Relaxed structures: Fm-3m NaF(100) on R-3m Ba3V2O8(01-12)

9 cells of NaF(100) on 2 of Ba3V2O8(01-12), with [02-1] along [20-2-1]; the film is strained by +1.4% and −4.4% in the plane and +0.7% along its normal. The learned potential PET-MAD placed the film on the substrate, for up to three pairs of terminations. DFT then relaxed up to 6 Å on each side of the interface, with the rest of the substrate held and the rest of the film rigid, and the same atoms of each slab alone.

The interface (24 Ba, 72 F, 72 Na, 64 O and 16 V atoms), relaxed in r2SCAN+rVV10:
248
Lattice="5.7508 7.8337 0 -5.7508 7.8337 0 0 0 50.4" pbc="T T F"
O -0.013 6.183 7.152
O -0.013 14.017 7.152
Ba -2.883 5.485 7.721
Ba 2.868 5.485 7.721
O -0.033 1.034 7.961
O -0.033 8.868 7.961
V -0.01 7.279 8.443
V -0.01 15.112 8.443
O 1.462 3.849 9.252
O -1.462 3.852 9.257
O -1.462 11.685 9.257
O 1.462 11.683 9.252
O -4.303 7.022 9.39
O -1.448 7.007 9.412
O 1.448 7.022 9.39
O 4.303 7.007 9.412
Ba -2.868 9.367 9.482
Ba 2.883 9.367 9.482
V 0 3.64 10.129
V 0 11.474 10.129
O 0.001 2.114 10.888
O 0.001 9.947 10.888
Ba -2.874 5.387 11.237
Ba 2.877 5.387 11.237
O 0 4.824 11.376
O 0 12.658 11.376
O -2.877 8.113 11.808
O 2.874 8.113 11.808
Ba 0.001 7.557 11.966
Ba 0.001 15.391 11.966
O -2.874 10.846 12.306
O 2.877 10.846 12.306
V -2.875 9.316 13.031
V 2.875 9.316 13.031
O -4.274 5.928 13.725
O -1.476 5.928 13.725
O 1.476 5.928 13.725
O 4.274 5.927 13.725
Ba 0 3.612 13.867
Ba 0 11.446 13.867
O -4.274 9.13 14.01
O -1.476 9.13 14.01
O 1.476 9.13 14.01
O 4.275 9.13 14.01
V -2.875 5.742 14.704
V 2.875 5.742 14.704
O -2.875 4.199 15.426
O 2.875 4.199 15.426
Ba 0 7.494 15.717
Ba 0 15.327 15.717
O -2.875 6.955 15.92
O 2.875 6.955 15.92
O 0 2.38 16.326
O 0 10.214 16.326
Ba -2.875 9.675 16.529
Ba 2.875 9.675 16.529
O 0 5.136 16.82
O 0 12.97 16.82
V 0 3.593 17.542
V 0 11.427 17.542
O -4.352 8.038 18.236
O -1.399 8.038 18.236
O 1.399 8.038 18.236
O 4.352 8.038 18.236
Ba -2.875 5.723 18.378
Ba 2.875 5.723 18.378
O -1.399 3.407 18.521
O 1.399 3.407 18.521
O -1.399 11.241 18.521
O 1.399 11.241 18.521
V 0 0.019 19.215
V 0 7.852 19.215
O 0.01 6.311 19.91
O 0.014 14.145 19.921
Ba -2.892 9.602 20.248
Ba 2.865 9.592 20.289
O 0.03 1.222 20.432
O -0.003 9.047 20.451
O -2.948 4.471 20.834
O 2.852 4.53 20.883
Ba 0.021 3.964 21.016
Ba -0.035 11.794 20.974
O -2.808 7.198 21.318
O 3.074 7.249 21.384
V -2.892 5.665 22.061
V 2.911 5.727 22.126
O -1.481 2.358 22.65
O 1.422 2.335 22.825
Ba 5.695 7.809 22.798
O -1.472 10.23 22.772
O -1.444 5.425 22.939
Ba -0.255 7.779 22.87
O 1.446 5.642 23.027
O 1.503 9.798 23.043
O -1.412 13.287 23.023
O 1.399 13.346 22.953
V 3.06 9.849 23.823
V -2.88 9.952 23.751
O -2.775 8.346 24.249
Ba 0.176 11.674 24.467
Ba 0.082 4.032 24.616
O 3.591 8.414 24.577
O 2.975 11.143 24.902
O -2.941 11.034 25.053
F -0.073 7.261 25.995
Na 2.328 6.973 26.155
Na -2.462 7.779 26.429
Na 4.595 8.618 26.903
F -0.615 3.091 27.014
F 1.605 4.866 27.012
F 4.407 6.322 26.957
F -4.659 8.216 27.026
F 0.46 11.629 27.012
Na 1.652 2.494 27.142
Na 2.812 11.219 27.125
Na -1.938 12.029 27.094
F -2.68 5.656 27.192
F 2.377 8.996 27.228
Na 0.219 9.269 27.215
Na 0.856 13.887 27.228
Na -0.492 5.462 27.34
F -1.901 9.769 27.303
Na 4.274 6.471 29.325
F 1.494 2.563 29.407
Na -0.741 2.974 29.388
Na 1.773 4.755 29.406
Na -4.563 8.197 29.37
F 4.695 8.635 29.352
Na 2.463 9.032 29.439
F 2.753 11.245 29.407
Na 0.483 11.653 29.407
F -1.758 12.103 29.382
F 0.793 13.842 29.438
F -0.468 5.186 29.491
Na -2.721 5.601 29.473
F 2.05 6.892 29.534
F -2.318 7.729 29.529
F 0.22 9.47 29.472
Na -2.025 9.893 29.49
Na -0.123 7.341 29.667
Na 1.47 2.539 31.734
F -0.767 2.967 31.721
F 1.781 4.71 31.746
F 4.342 6.456 31.726
F -4.603 8.202 31.729
Na 4.672 8.625 31.709
Na 2.747 11.239 31.733
F 0.505 11.68 31.726
Na -1.734 12.123 31.723
Na 0.812 13.86 31.736
Na -0.453 5.139 31.781
F -2.694 5.578 31.764
Na 2.123 6.885 31.782
F -0.132 7.327 31.838
Na -2.383 7.76 31.788
F 2.436 9.068 31.754
Na 0.204 9.51 31.781
F -2.037 9.941 31.764
F 1.468 2.539 34.057
Na -0.769 2.974 34.057
Na 1.787 4.715 34.057
F -0.449 5.15 34.057
Na -2.686 5.585 34.057
Na 4.343 6.455 34.057
F 2.107 6.891 34.057
Na -0.13 7.326 34.057
F -2.366 7.761 34.057
Na -4.603 8.196 34.057
F 4.662 8.632 34.057
Na 2.426 9.067 34.057
F 0.19 9.502 34.057
Na -2.047 9.937 34.057
F 2.746 11.243 34.057
Na 0.509 11.678 34.057
F -1.727 12.113 34.057
F 0.829 13.854 34.057
Na 1.468 2.539 36.347
F -0.769 2.974 36.347
F 1.787 4.715 36.347
Na -0.449 5.15 36.347
F -2.686 5.585 36.347
F 4.343 6.455 36.347
Na 2.107 6.891 36.347
F -0.13 7.326 36.347
Na -2.366 7.761 36.347
F -4.603 8.196 36.347
Na 4.662 8.632 36.347
F 2.426 9.067 36.347
Na 0.19 9.502 36.347
F -2.047 9.937 36.347
Na 2.746 11.243 36.347
F 0.509 11.678 36.347
Na -1.727 12.113 36.347
Na 0.829 13.854 36.347
F 1.468 2.539 38.637
Na -0.769 2.974 38.637
Na 1.787 4.715 38.637
F -0.449 5.15 38.637
Na -2.686 5.585 38.637
Na 4.343 6.455 38.637
F 2.107 6.891 38.637
Na -0.13 7.326 38.637
F -2.366 7.761 38.637
Na -4.603 8.196 38.637
F 4.662 8.632 38.637
Na 2.426 9.067 38.637
F 0.19 9.502 38.637
Na -2.047 9.937 38.637
F 2.746 11.243 38.637
Na 0.509 11.678 38.637
F -1.727 12.113 38.637
F 0.829 13.854 38.637
Na 1.474 2.542 40.942
F -0.762 2.978 40.935
F 1.794 4.719 40.935
Na -0.442 5.153 40.942
F -2.679 5.59 40.935
F 4.349 6.46 40.935
Na 2.113 6.894 40.942
F -0.123 7.33 40.935
Na -2.359 7.764 40.942
F -4.596 8.201 40.935
Na 4.669 8.635 40.942
F 2.433 9.071 40.935
Na 0.197 9.505 40.942
F -2.04 9.941 40.935
Na 2.752 11.246 40.942
F 0.516 11.682 40.935
Na -1.72 12.116 40.942
Na 0.835 13.857 40.942
Na -0.768 2.972 43.226
Na 1.787 4.713 43.226
Na -2.685 5.583 43.226
Na 4.343 6.454 43.226
Na -0.129 7.324 43.226
Na -4.602 8.194 43.226
Na 2.426 9.065 43.226
Na -2.046 9.935 43.226
Na 0.51 11.676 43.226
F 1.468 2.538 43.265
F -0.449 5.149 43.265
F 2.107 6.89 43.265
F -2.366 7.76 43.265
F 4.663 8.631 43.265
F 0.19 9.501 43.265
F 2.746 11.242 43.265
F -1.726 12.112 43.265
F 0.829 13.853 43.265

The strained slab of Fm-3m NaF(100) alone (72 F and 72 Na atoms), relaxed in r2SCAN+rVV10:
144
Lattice="5.7508 7.8337 0 -5.7508 7.8337 0 0 0 30.24" pbc="T T F"
Na 1.471 2.545 7.083
F -0.765 2.98 7.066
F 1.79 4.721 7.066
Na -0.446 5.155 7.081
F -2.682 5.591 7.066
F 4.347 6.461 7.067
Na 2.11 6.896 7.084
F -0.126 7.332 7.066
Na -2.362 7.767 7.082
F -4.598 8.202 7.067
Na 4.667 8.637 7.083
F 2.43 9.072 7.068
Na 0.195 9.507 7.084
F -2.043 9.943 7.066
Na 2.749 11.248 7.083
F 0.513 11.684 7.066
Na -1.724 12.119 7.082
Na 0.833 13.86 7.083
F 1.471 2.545 9.379
Na -0.766 2.981 9.375
Na 1.79 4.721 9.375
F -0.447 5.156 9.379
Na -2.683 5.591 9.375
Na 4.346 6.462 9.376
F 2.11 6.897 9.38
Na -0.126 7.332 9.374
F -2.363 7.767 9.379
Na -4.599 8.202 9.375
F 4.666 8.638 9.38
Na 2.431 9.073 9.379
F 0.193 9.508 9.38
Na -2.044 9.944 9.375
F 2.749 11.249 9.38
Na 0.512 11.684 9.374
F -1.724 12.12 9.379
F 0.832 13.86 9.38
Na 1.469 2.545 11.681
F -0.767 2.981 11.681
F 1.788 4.721 11.681
Na -0.448 5.157 11.68
F -2.684 5.592 11.681
F 4.344 6.463 11.681
Na 2.107 6.897 11.681
F -0.128 7.333 11.681
Na -2.364 7.767 11.68
F -4.601 8.203 11.681
Na 4.665 8.638 11.681
F 2.427 9.074 11.681
Na 0.19 9.509 11.681
F -2.046 9.944 11.681
Na 2.746 11.25 11.681
F 0.51 11.685 11.68
Na -1.727 12.12 11.68
Na 0.83 13.86 11.681
F 1.468 2.546 13.982
Na -0.768 2.981 13.982
Na 1.787 4.722 13.982
F -0.449 5.157 13.982
Na -2.685 5.592 13.982
Na 4.343 6.463 13.982
F 2.107 6.898 13.982
Na -0.129 7.333 13.982
F -2.366 7.768 13.982
Na -4.602 8.204 13.982
F 4.663 8.639 13.982
Na 2.426 9.074 13.982
F 0.19 9.509 13.982
Na -2.046 9.944 13.982
F 2.746 11.25 13.982
Na 0.51 11.685 13.982
F -1.727 12.12 13.982
F 0.829 13.861 13.982
Na 1.468 2.546 16.272
F -0.768 2.981 16.272
F 1.787 4.722 16.272
Na -0.449 5.157 16.272
F -2.685 5.592 16.272
F 4.343 6.463 16.272
Na 2.107 6.898 16.272
F -0.129 7.333 16.272
Na -2.366 7.768 16.272
F -4.602 8.204 16.272
Na 4.663 8.639 16.272
F 2.426 9.074 16.272
Na 0.19 9.509 16.272
F -2.046 9.944 16.272
Na 2.746 11.25 16.272
F 0.51 11.685 16.272
Na -1.727 12.12 16.272
Na 0.829 13.861 16.272
F 1.468 2.546 18.561
Na -0.768 2.981 18.561
Na 1.787 4.722 18.561
F -0.449 5.157 18.561
Na -2.685 5.592 18.561
Na 4.343 6.463 18.561
F 2.107 6.898 18.561
Na -0.129 7.333 18.561
F -2.366 7.768 18.561
Na -4.602 8.204 18.561
F 4.663 8.639 18.561
Na 2.426 9.074 18.561
F 0.19 9.509 18.561
Na -2.046 9.944 18.561
F 2.746 11.25 18.561
Na 0.51 11.685 18.561
F -1.727 12.12 18.561
F 0.829 13.861 18.561
Na 1.475 2.549 20.867
F -0.762 2.986 20.86
F 1.794 4.726 20.86
Na -0.442 5.16 20.867
F -2.679 5.597 20.86
F 4.35 6.467 20.86
Na 2.114 6.901 20.867
F -0.123 7.338 20.86
Na -2.359 7.771 20.867
F -4.596 8.208 20.86
Na 4.67 8.642 20.867
F 2.433 9.078 20.86
Na 0.197 9.512 20.867
F -2.04 9.949 20.86
Na 2.753 11.253 20.867
F 0.516 11.69 20.86
Na -1.72 12.123 20.867
Na 0.836 13.864 20.867
F 1.469 2.545 23.19
Na -0.768 2.979 23.151
Na 1.788 4.72 23.151
F -0.448 5.156 23.19
Na -2.685 5.59 23.151
Na 4.344 6.461 23.151
F 2.108 6.897 23.19
Na -0.129 7.331 23.151
F -2.365 7.767 23.19
Na -4.602 8.202 23.151
F 4.664 8.638 23.19
Na 2.427 9.072 23.151
F 0.191 9.508 23.19
Na -2.046 9.943 23.151
F 2.747 11.249 23.19
Na 0.51 11.683 23.151
F -1.726 12.119 23.19
F 0.83 13.86 23.19
